Relaxed structures: Cu2Ga2STe3

In Cu2Ga2STe3, one Cu atom in 8 was replaced by Ag or Hg. All runs used one cell of 32 atoms, in which the atoms and the lattice relaxed.

Ag substituting for Cu in Cu2Ga2STe3 (C2), 1 in 8, relaxed in r2SCAN:
32
Lattice="-2.5879 5.9028 5.2745 -2.5811 -5.9168 5.2934 12.9745 -0.0075 -0.0201" pbc="T T T"
Cu 11.068 -0.023 0.781
Te 2.626 1.306 1.243
Ga 7.078 -0.274 2.056
S 11.61 1.435 2.462
S 5.232 -1.609 2.64
Ga 9.829 -3.263 3.216
Ga 3.378 -0.27 3.22
Ga 9.811 2.738 3.197
Te 1.387 -1.74 4.046
Te 7.768 1.319 4.032
Te 1.253 4.26 4.031
Cu 5.797 -2.962 4.409
Ag -0.704 -0.017 4.38
Cu 5.8 2.94 4.405
Te 3.938 -4.582 5.324
Te 10.274 -1.672 5.286
Te 3.893 1.355 5.256
Te -2.573 4.306 5.288
Cu 2.042 2.983 6.141
Cu 2.036 -3.018 6.2
Cu 8.455 0.012 6.152
Te 6.496 -1.62 6.506
Te 6.556 4.241 6.514
Te 0.12 1.348 6.62
Ga -2.041 -3.213 7.316
Ga 4.404 -0.272 7.293
Ga -2.018 2.669 7.328
S 2.599 -1.642 7.938
S -3.868 1.322 7.934
Ga 0.773 -0.284 8.566
Te 5.136 1.286 9.27
Cu -3.272 -0.012 9.7

Ag substituting for Cu in Cu2Ga2STe3 (C2), 1 in 8, relaxed in PBEsol:
32
Lattice="-2.5671 5.8504 5.2351 -2.5618 -5.8617 5.2504 12.9002 -0.0058 -0.0069" pbc="T T T"
Cu 11.008 -0.016 0.789
Te 2.624 1.295 1.215
Ga 7.042 -0.27 2.047
S 11.551 1.39 2.464
S 5.206 -1.615 2.626
Ga 9.774 -3.233 3.2
Ga 3.361 -0.267 3.199
Ga 9.76 2.71 3.185
Te 1.369 -1.721 4.036
Te 7.717 1.31 4.03
Te 1.239 4.223 4.023
Cu 5.765 -2.928 4.378
Ag -0.697 -0.018 4.356
Cu 5.768 2.918 4.377
Te 3.876 1.369 5.222
Te -2.552 4.291 5.246
Te 3.921 -4.512 5.285
Te 10.214 -1.632 5.259
Cu 8.412 0.02 6.122
Cu 2.041 2.965 6.102
Cu 2.032 -2.986 6.159
Te 6.477 -1.603 6.445
Te 0.139 1.34 6.549
Te 6.536 4.205 6.452
Ga 4.386 -0.27 7.244
Ga -2.02 -3.187 7.261
Ga -1.998 2.645 7.272
S 2.591 -1.651 7.883
S -3.837 1.288 7.873
Ga 0.776 -0.281 8.502
Te 5.104 1.279 9.226
Cu -3.247 -0.008 9.621

Hg substituting for Cu in Cu2Ga2STe3 (C2), 1 in 8, relaxed in r2SCAN:
32
Lattice="-2.6078 5.9103 5.2874 -2.6134 -5.9517 5.3309 13.0766 0.0062 -0.0342" pbc="T T T"
Cu 11.142 0.001 0.762
Te 2.659 1.322 1.226
Ga 7.138 -0.268 2.062
S 11.706 1.448 2.459
S 5.272 -1.603 2.636
Ga 9.858 -3.318 3.2
Ga 3.444 -0.221 3.231
Ga 9.865 2.775 3.186
Te 1.506 -1.836 4.014
Te 7.833 1.332 4.047
Te 1.267 4.288 4.034
Cu 5.797 -2.967 4.406
Cu 5.865 2.958 4.422
Hg -0.641 -0.12 4.487
Te 10.478 4.384 5.209
Te 10.268 -1.712 5.32
Te 3.951 1.387 5.284
Te 3.959 -4.6 5.362
Cu 2.086 3.004 6.125
Cu 2.05 -3.047 6.25
Cu 8.46 0.008 6.173
Te 6.516 -1.643 6.507
Te 6.619 4.258 6.533
Te 0.154 1.399 6.718
Ga 4.427 -0.28 7.324
Ga -2.149 2.65 7.273
Ga -2.045 -3.248 7.372
S 2.627 -1.678 7.98
S 9.113 1.26 7.963
Ga 0.801 -0.326 8.623
Te 5.124 1.293 9.318
Cu -3.306 -0.038 9.743

Hg substituting for Cu in Cu2Ga2STe3 (C2), 1 in 8, relaxed in PBEsol:
32
Lattice="-2.5894 5.87 5.2565 -2.5813 -5.8952 5.2886 12.9879 -0.0089 -0.0156" pbc="T T T"
Cu 11.071 -0.006 0.776
Te 2.654 1.302 1.198
Ga 7.089 -0.273 2.059
S 11.628 1.394 2.459
S 5.241 -1.629 2.629
Ga 9.808 -3.292 3.175
Ga 3.427 -0.226 3.209
Ga 9.793 2.73 3.188
Te 1.48 -1.813 4.018
Te 1.245 4.252 4.038
Te 7.757 1.314 4.057
Cu 5.784 -2.937 4.388
Hg -0.653 -0.099 4.45
Cu 5.813 2.933 4.401
Te 10.402 4.347 5.213
Te 3.956 -4.531 5.328
Te 10.19 -1.686 5.297
Te 3.923 1.39 5.261
Cu 2.078 2.986 6.097
Cu 2.054 -3.02 6.208
Cu 8.421 0.017 6.151
Te 6.5 -1.627 6.464
Te 6.579 4.227 6.475
Te 0.164 1.394 6.66
Ga -2.103 2.647 7.238
Ga -2.007 -3.214 7.318
Ga 4.407 -0.281 7.288
S 2.618 -1.689 7.93
S 9.088 1.239 7.916
Ga 0.807 -0.318 8.578
Te 5.103 1.283 9.285
Cu -3.271 -0.023 9.672
